Relaxed surfaces of CrRh2Te4 (C2/m)

Miller indices refer to the conventional cell with roughly a = 13.6 Å, b = 3.9 Å, c = 6.9 Å, beta = 119.3°. A slab's termination, or an adsorbate's site, needn't be the most stable one. Unless it was free, the lattice is the bulk crystal's, which may come from another functional.

A (20-1) slab (2 Cr, 4 Rh and 8 Te atoms), relaxed in r2SCAN:
14
Lattice="4.0368 0 0 -2.0184 6.7793 0 0 0 23.9101" pbc="T T F"
Te 2.018 5.357 7.19
Te 2.018 1.931 7.771
Rh 0 3.616 7.762
Cr 0 6.144 8.96
Te 0 3.634 10.324
Rh 2.018 1.958 10.481
Te 0 0.08 10.745
Te 2.018 1.708 13.165
Rh 2.018 6.61 13.43
Te 0 4.933 13.586
Cr 0 2.423 14.951
Rh 0 4.951 16.148
Te 2.018 6.637 16.14
Te 2.018 3.211 16.72

A (20-1) slab with H added as an adsorbate (4 Cr, 1 H, 8 Rh and 16 Te atoms, net moment 0.1 μB), relaxed in r2SCAN with the first 14 atoms held:
29
Lattice="2.0184 6.7793 0 -8.0737 0 0 0 0 23.9101" pbc="T T F"
Te -6.055 5.357 5.94
Te -2.018 5.357 5.94
Te -6.055 1.931 6.521
Te -2.018 1.931 6.521
Rh -4.037 3.616 6.512
Rh 0 3.616 6.512
Cr -4.037 6.144 7.71
Cr 0 6.144 7.71
Te -4.037 3.634 9.074
Te 0 3.634 9.074
Rh -6.055 1.958 9.231
Rh -2.018 1.958 9.231
Te -4.037 0.08 9.495
Te 0 0.08 9.495
Te -6.059 1.695 11.917
Te -2.01 1.684 11.918
Rh -6.036 6.611 12.189
Rh -2.037 6.615 12.19
Te -0.001 4.895 12.285
Te -4.037 4.927 12.366
Cr -4.027 2.389 13.693
Cr -0.003 2.411 13.732
Rh -4.036 4.872 14.925
Te -6.049 6.571 14.865
Te -2.022 6.564 14.871
Rh 0.003 4.878 15.018
Te -6.048 3.138 15.525
Te -2.022 3.142 15.532
H 0.014 5.112 16.568

A (20-1) slab (4 Cr, 8 Rh and 16 Te atoms), relaxed in r2SCAN with the first 14 atoms held:
28
Lattice="2.0184 6.7793 0 -8.0737 0 0 0 0 23.9101" pbc="T T F"
Te -6.055 5.357 5.94
Te -2.018 5.357 5.94
Te -6.055 1.931 6.521
Te -2.018 1.931 6.521
Rh -4.037 3.616 6.512
Rh 0 3.616 6.512
Cr -4.037 6.144 7.71
Cr 0 6.144 7.71
Te -4.037 3.634 9.074
Te 0 3.634 9.074
Rh -6.055 1.958 9.231
Rh -2.018 1.958 9.231
Te -4.037 0.08 9.495
Te 0 0.08 9.495
Te -6.042 1.685 11.913
Te -2.006 1.688 11.913
Rh -6.047 6.589 12.177
Rh -2.009 6.589 12.177
Te -4.028 4.913 12.337
Te 0.01 4.911 12.335
Cr -4.021 2.398 13.697
Cr 0.017 2.398 13.698
Rh -4.017 4.923 14.898
Rh 0.018 4.924 14.897
Te -6.036 6.609 14.887
Te -2 6.61 14.886
Te -6.037 3.185 15.47
Te -2 3.183 15.469
